Relaxed surfaces of Zn13Ir23Co12 (P3m1)

Miller indices refer to the conventional cell with roughly a = 5.4 Å, c = 25.1 Å. A slab's termination, or an adsorbate's site, needn't be the most stable one. Unless it was free, the lattice is the bulk crystal's, which may come from another functional.

A (0001) slab (24 Co, 46 Ir and 26 Zn atoms, net moment 0.2 μB), relaxed in r2SCAN with the first 80 atoms held:
96
Lattice="5.428 0 0 -2.714 4.7008 0 0 0 62.3481" pbc="T T F"
Ir 0 1.563 11.437
Ir 2.714 1.567 11.415
Ir -1.361 3.919 11.437
Ir 1.361 3.919 11.437
Co 0 0 13.467
Co 2.714 0.003 13.461
Co 1.36 2.349 13.461
Co 4.068 2.349 13.461
Ir 0 1.567 15.496
Ir 2.714 1.567 15.498
Ir -1.357 3.917 15.496
Ir 1.357 3.917 15.496
Zn 0 0 17.645
Zn 2.714 0.001 17.647
Zn 1.358 2.35 17.647
Zn 4.07 2.35 17.647
Ir 0 1.566 19.799
Ir 2.714 1.567 19.802
Ir -1.357 3.918 19.799
Ir 1.357 3.918 19.799
Co 0 0 21.829
Co -1.354 2.352 21.829
Co 1.354 2.352 21.829
Co 0 4.697 21.829
Ir 0 1.568 23.881
Ir 2.714 1.567 23.874
Ir -1.356 3.917 23.881
Ir 1.356 3.917 23.881
Co 0 0 25.924
Co 2.714 0.009 25.932
Co 1.364 2.346 25.932
Co 4.064 2.346 25.932
Ir 0 1.564 27.949
Ir -1.36 3.919 27.949
Ir 1.36 3.919 27.949
Ir 2.714 1.567 27.976
Zn 0 0 30.123
Zn -1.338 2.362 30.107
Zn 1.338 2.362 30.107
Zn 0 4.679 30.107
Ir 0 1.566 32.225
Zn 2.714 1.567 32.227
Ir -1.358 3.918 32.225
Ir 1.358 3.918 32.225
Zn 0 0 34.326
Zn -1.339 2.361 34.347
Zn 1.339 2.361 34.347
Zn 0 4.68 34.347
Ir 0 1.563 36.502
Ir 2.714 1.567 36.479
Ir -1.361 3.919 36.502
Ir 1.361 3.919 36.502
Co 0 0 38.532
Co 2.714 0.003 38.526
Co 1.36 2.349 38.526
Co 4.068 2.349 38.526
Ir 0 1.567 40.561
Ir 2.714 1.567 40.563
Ir -1.357 3.917 40.561
Ir 1.357 3.917 40.561
Zn 0 0 42.71
Zn 2.714 0.001 42.712
Zn 1.358 2.35 42.712
Zn 4.07 2.35 42.712
Ir 0 1.566 44.864
Ir 2.714 1.567 44.867
Ir -1.357 3.918 44.864
Ir 1.357 3.918 44.864
Co 0 0 46.894
Co -1.354 2.352 46.894
Co 1.354 2.352 46.894
Co 0 4.697 46.894
Ir 0 1.568 48.946
Ir 2.714 1.567 48.938
Ir -1.356 3.917 48.946
Ir 1.356 3.917 48.946
Co 0 0 50.989
Co 2.714 0.009 50.996
Co 1.364 2.346 50.996
Co 4.064 2.346 50.996
Zn 2.714 1.567 6.881
Ir 0 1.571 7.202
Ir -1.354 3.915 7.202
Ir 1.354 3.915 7.202
Zn 0 0 9.272
Zn 2.714 0.003 9.272
Zn 1.359 2.349 9.272
Zn 4.069 2.349 9.272
Ir 0 1.567 53.027
Ir 2.714 1.567 53.034
Ir -1.357 3.917 53.027
Ir 1.357 3.917 53.027
Zn 0 0 55.231
Zn -1.356 2.351 55.233
Zn 1.356 2.351 55.233
Zn 0 4.699 55.233

A (0001) slab with N added as an adsorbate (24 Co, 46 Ir, 1 N and 26 Zn atoms, net moment 0.2 μB), relaxed in r2SCAN with the first 88 atoms held:
97
Lattice="5.428 0 0 -2.714 4.7008 0 0 0 62.3481" pbc="T T F"
Zn 0 0 5.867
Zn -1.356 2.351 5.865
Zn 1.356 2.351 5.865
Zn 0 4.699 5.865
Ir 0 1.567 8.071
Ir 2.714 1.567 8.064
Ir -1.357 3.917 8.071
Ir 1.357 3.917 8.071
Co 0 0 10.109
Co 2.714 0.009 10.102
Co 1.364 2.346 10.102
Co 4.064 2.346 10.102
Ir 0 1.568 12.152
Ir 2.714 1.567 12.16
Ir -1.356 3.917 12.152
Ir 1.356 3.917 12.152
Co 0 0 14.204
Co -1.354 2.352 14.204
Co 1.354 2.352 14.204
Co 0 4.697 14.204
Ir 0 1.566 16.234
Ir 2.714 1.567 16.231
Ir -1.357 3.918 16.234
Ir 1.357 3.918 16.234
Zn 0 0 18.388
Zn 2.714 0.001 18.386
Zn 1.358 2.35 18.386
Zn 4.07 2.35 18.386
Ir 0 1.567 20.537
Ir 2.714 1.567 20.535
Ir -1.357 3.917 20.537
Ir 1.357 3.917 20.537
Co 0 0 22.566
Co 2.714 0.003 22.572
Co 1.36 2.349 22.572
Co 4.068 2.349 22.572
Ir 0 1.563 24.596
Ir 2.714 1.567 24.619
Ir -1.361 3.919 24.596
Ir 1.361 3.919 24.596
Zn 0 0 26.772
Zn -1.339 2.361 26.751
Zn 1.339 2.361 26.751
Zn 0 4.68 26.751
Ir 0 1.566 28.873
Zn 2.714 1.567 28.871
Ir -1.358 3.918 28.873
Ir 1.358 3.918 28.873
Zn 0 0 30.975
Zn -1.338 2.362 30.991
Zn 1.338 2.362 30.991
Zn 0 4.679 30.991
Ir 0 1.564 33.15
Ir 2.714 1.567 33.122
Ir -1.36 3.919 33.15
Ir 1.36 3.919 33.15
Co 0 0 35.174
Co 2.714 0.009 35.167
Co 1.364 2.346 35.167
Co 4.064 2.346 35.167
Ir 0 1.568 37.217
Ir 2.714 1.567 37.224
Ir -1.356 3.917 37.217
Ir 1.356 3.917 37.217
Co 0 0 39.269
Co -1.354 2.352 39.269
Co 1.354 2.352 39.269
Co 0 4.697 39.269
Ir 0 1.566 41.299
Ir 2.714 1.567 41.296
Ir -1.357 3.918 41.299
Ir 1.357 3.918 41.299
Zn 0 0 43.453
Zn 2.714 0.001 43.451
Zn 1.358 2.35 43.451
Zn 4.07 2.35 43.451
Ir 0 1.567 45.602
Ir 2.714 1.567 45.6
Ir -1.357 3.917 45.602
Ir 1.357 3.917 45.602
Co 0 0 47.631
Co 2.714 0.003 47.637
Co 1.36 2.349 47.637
Co 4.068 2.349 47.637
Ir 0 1.563 49.661
Ir 2.714 1.567 49.684
Ir -1.361 3.919 49.661
Ir 1.361 3.919 49.661
Zn 0 0 51.781
Zn -1.354 2.352 51.833
Zn 1.354 2.352 51.833
Zn 0 4.697 51.833
Ir 0 1.532 53.93
Ir -1.388 3.934 53.928
Ir 1.388 3.934 53.928
Zn 2.714 1.566 54.125
N 0 3.136 55.014

A (0001) slab with N added as an adsorbate (24 Co, 46 Ir, 1 N and 26 Zn atoms, net moment 0.1 μB), relaxed in r2SCAN with the first 88 atoms held:
97
Lattice="5.428 0 0 -2.714 4.7008 0 0 0 62.3481" pbc="T T F"
Zn 0 0 5.867
Zn -1.356 2.351 5.865
Zn 1.356 2.351 5.865
Zn 0 4.699 5.865
Ir 0 1.567 8.071
Ir 2.714 1.567 8.064
Ir -1.357 3.917 8.071
Ir 1.357 3.917 8.071
Co 0 0 10.109
Co 2.714 0.009 10.102
Co 1.364 2.346 10.102
Co 4.064 2.346 10.102
Ir 0 1.568 12.152
Ir 2.714 1.567 12.16
Ir -1.356 3.917 12.152
Ir 1.356 3.917 12.152
Co 0 0 14.204
Co -1.354 2.352 14.204
Co 1.354 2.352 14.204
Co 0 4.697 14.204
Ir 0 1.566 16.234
Ir 2.714 1.567 16.231
Ir -1.357 3.918 16.234
Ir 1.357 3.918 16.234
Zn 0 0 18.388
Zn 2.714 0.001 18.386
Zn 1.358 2.35 18.386
Zn 4.07 2.35 18.386
Ir 0 1.567 20.537
Ir 2.714 1.567 20.535
Ir -1.357 3.917 20.537
Ir 1.357 3.917 20.537
Co 0 0 22.566
Co 2.714 0.003 22.572
Co 1.36 2.349 22.572
Co 4.068 2.349 22.572
Ir 0 1.563 24.596
Ir 2.714 1.567 24.619
Ir -1.361 3.919 24.596
Ir 1.361 3.919 24.596
Zn 0 0 26.772
Zn -1.339 2.361 26.751
Zn 1.339 2.361 26.751
Zn 0 4.68 26.751
Ir 0 1.566 28.873
Zn 2.714 1.567 28.871
Ir -1.358 3.918 28.873
Ir 1.358 3.918 28.873
Zn 0 0 30.975
Zn -1.338 2.362 30.991
Zn 1.338 2.362 30.991
Zn 0 4.679 30.991
Ir 0 1.564 33.15
Ir 2.714 1.567 33.122
Ir -1.36 3.919 33.15
Ir 1.36 3.919 33.15
Co 0 0 35.174
Co 2.714 0.009 35.167
Co 1.364 2.346 35.167
Co 4.064 2.346 35.167
Ir 0 1.568 37.217
Ir 2.714 1.567 37.224
Ir -1.356 3.917 37.217
Ir 1.356 3.917 37.217
Co 0 0 39.269
Co -1.354 2.352 39.269
Co 1.354 2.352 39.269
Co 0 4.697 39.269
Ir 0 1.566 41.299
Ir 2.714 1.567 41.296
Ir -1.357 3.918 41.299
Ir 1.357 3.918 41.299
Zn 0 0 43.453
Zn 2.714 0.001 43.451
Zn 1.358 2.35 43.451
Zn 4.07 2.35 43.451
Ir 0 1.567 45.602
Ir 2.714 1.567 45.6
Ir -1.357 3.917 45.602
Ir 1.357 3.917 45.602
Co 0 0 47.631
Co 2.714 0.003 47.637
Co 1.36 2.349 47.637
Co 4.068 2.349 47.637
Ir 0 1.563 49.661
Ir 2.714 1.567 49.684
Ir -1.361 3.919 49.661
Ir 1.361 3.919 49.661
Zn 0 0 51.821
Zn -1.356 2.351 51.818
Zn 1.356 2.351 51.818
Zn 0 4.699 51.818
Ir 0 1.607 53.922
Ir -1.322 3.897 53.922
Ir 1.322 3.897 53.922
Zn 2.714 1.567 54.124
N 0 0 54.996

A (0001) slab with O added as an adsorbate (24 Co, 46 Ir, 1 O and 26 Zn atoms, net moment 0.6 μB), relaxed in r2SCAN with the first 88 atoms held:
97
Lattice="5.428 0 0 -2.714 4.7008 0 0 0 62.3481" pbc="T T F"
Zn 0 0 5.867
Zn -1.356 2.351 5.865
Zn 1.356 2.351 5.865
Zn 0 4.699 5.865
Ir 0 1.567 8.071
Ir 2.714 1.567 8.064
Ir -1.357 3.917 8.071
Ir 1.357 3.917 8.071
Co 0 0 10.109
Co 2.714 0.009 10.102
Co 1.364 2.346 10.102
Co 4.064 2.346 10.102
Ir 0 1.568 12.152
Ir 2.714 1.567 12.16
Ir -1.356 3.917 12.152
Ir 1.356 3.917 12.152
Co 0 0 14.204
Co -1.354 2.352 14.204
Co 1.354 2.352 14.204
Co 0 4.697 14.204
Ir 0 1.566 16.234
Ir 2.714 1.567 16.231
Ir -1.357 3.918 16.234
Ir 1.357 3.918 16.234
Zn 0 0 18.388
Zn 2.714 0.001 18.386
Zn 1.358 2.35 18.386
Zn 4.07 2.35 18.386
Ir 0 1.567 20.537
Ir 2.714 1.567 20.535
Ir -1.357 3.917 20.537
Ir 1.357 3.917 20.537
Co 0 0 22.566
Co 2.714 0.003 22.572
Co 1.36 2.349 22.572
Co 4.068 2.349 22.572
Ir 0 1.563 24.596
Ir 2.714 1.567 24.619
Ir -1.361 3.919 24.596
Ir 1.361 3.919 24.596
Zn 0 0 26.772
Zn -1.339 2.361 26.751
Zn 1.339 2.361 26.751
Zn 0 4.68 26.751
Ir 0 1.566 28.873
Zn 2.714 1.567 28.871
Ir -1.358 3.918 28.873
Ir 1.358 3.918 28.873
Zn 0 0 30.975
Zn -1.338 2.362 30.991
Zn 1.338 2.362 30.991
Zn 0 4.679 30.991
Ir 0 1.564 33.15
Ir 2.714 1.567 33.122
Ir -1.36 3.919 33.15
Ir 1.36 3.919 33.15
Co 0 0 35.174
Co 2.714 0.009 35.167
Co 1.364 2.346 35.167
Co 4.064 2.346 35.167
Ir 0 1.568 37.217
Ir 2.714 1.567 37.224
Ir -1.356 3.917 37.217
Ir 1.356 3.917 37.217
Co 0 0 39.269
Co -1.354 2.352 39.269
Co 1.354 2.352 39.269
Co 0 4.697 39.269
Ir 0 1.566 41.299
Ir 2.714 1.567 41.296
Ir -1.357 3.918 41.299
Ir 1.357 3.918 41.299
Zn 0 0 43.453
Zn 2.714 0.001 43.451
Zn 1.358 2.35 43.451
Zn 4.07 2.35 43.451
Ir 0 1.567 45.602
Ir 2.714 1.567 45.6
Ir -1.357 3.917 45.602
Ir 1.357 3.917 45.602
Co 0 0 47.631
Co 2.714 0.003 47.637
Co 1.36 2.349 47.637
Co 4.068 2.349 47.637
Ir 0 1.563 49.661
Ir 2.714 1.567 49.684
Ir -1.361 3.919 49.661
Ir 1.361 3.919 49.661
Zn 0 0 51.772
Zn -1.353 2.353 51.826
Zn 1.353 2.353 51.826
Zn 0 4.696 51.826
Ir 0 1.501 53.924
Ir -1.415 3.951 53.924
Ir 1.415 3.951 53.924
Zn 2.714 1.568 54.109
O 0 3.134 55.05

A (0001) slab with O added as an adsorbate (24 Co, 46 Ir, 1 O and 26 Zn atoms, net moment 0.6 μB), relaxed in r2SCAN with the first 88 atoms held:
97
Lattice="5.428 0 0 -2.714 4.7008 0 0 0 62.3481" pbc="T T F"
Zn 0 0 5.867
Zn -1.356 2.351 5.865
Zn 1.356 2.351 5.865
Zn 0 4.699 5.865
Ir 0 1.567 8.071
Ir 2.714 1.567 8.064
Ir -1.357 3.917 8.071
Ir 1.357 3.917 8.071
Co 0 0 10.109
Co 2.714 0.009 10.102
Co 1.364 2.346 10.102
Co 4.064 2.346 10.102
Ir 0 1.568 12.152
Ir 2.714 1.567 12.16
Ir -1.356 3.917 12.152
Ir 1.356 3.917 12.152
Co 0 0 14.204
Co -1.354 2.352 14.204
Co 1.354 2.352 14.204
Co 0 4.697 14.204
Ir 0 1.566 16.234
Ir 2.714 1.567 16.231
Ir -1.357 3.918 16.234
Ir 1.357 3.918 16.234
Zn 0 0 18.388
Zn 2.714 0.001 18.386
Zn 1.358 2.35 18.386
Zn 4.07 2.35 18.386
Ir 0 1.567 20.537
Ir 2.714 1.567 20.535
Ir -1.357 3.917 20.537
Ir 1.357 3.917 20.537
Co 0 0 22.566
Co 2.714 0.003 22.572
Co 1.36 2.349 22.572
Co 4.068 2.349 22.572
Ir 0 1.563 24.596
Ir 2.714 1.567 24.619
Ir -1.361 3.919 24.596
Ir 1.361 3.919 24.596
Zn 0 0 26.772
Zn -1.339 2.361 26.751
Zn 1.339 2.361 26.751
Zn 0 4.68 26.751
Ir 0 1.566 28.873
Zn 2.714 1.567 28.871
Ir -1.358 3.918 28.873
Ir 1.358 3.918 28.873
Zn 0 0 30.975
Zn -1.338 2.362 30.991
Zn 1.338 2.362 30.991
Zn 0 4.679 30.991
Ir 0 1.564 33.15
Ir 2.714 1.567 33.122
Ir -1.36 3.919 33.15
Ir 1.36 3.919 33.15
Co 0 0 35.174
Co 2.714 0.009 35.167
Co 1.364 2.346 35.167
Co 4.064 2.346 35.167
Ir 0 1.568 37.217
Ir 2.714 1.567 37.224
Ir -1.356 3.917 37.217
Ir 1.356 3.917 37.217
Co 0 0 39.269
Co -1.354 2.352 39.269
Co 1.354 2.352 39.269
Co 0 4.697 39.269
Ir 0 1.566 41.299
Ir 2.714 1.567 41.296
Ir -1.357 3.918 41.299
Ir 1.357 3.918 41.299
Zn 0 0 43.453
Zn 2.714 0.001 43.451
Zn 1.358 2.35 43.451
Zn 4.07 2.35 43.451
Ir 0 1.567 45.602
Ir 2.714 1.567 45.6
Ir -1.357 3.917 45.602
Ir 1.357 3.917 45.602
Co 0 0 47.631
Co 2.714 0.003 47.637
Co 1.36 2.349 47.637
Co 4.068 2.349 47.637
Ir 0 1.563 49.661
Ir 2.714 1.567 49.684
Ir -1.361 3.919 49.661
Ir 1.361 3.919 49.661
Zn 0 0 51.835
Zn 2.714 0.001 51.806
Zn 1.358 2.35 51.806
Zn 4.07 2.35 51.806
Ir 0 1.634 53.931
Ir -1.299 3.884 53.931
Ir 1.299 3.884 53.931
Zn 2.714 1.567 54.098
O 0 0 55.061
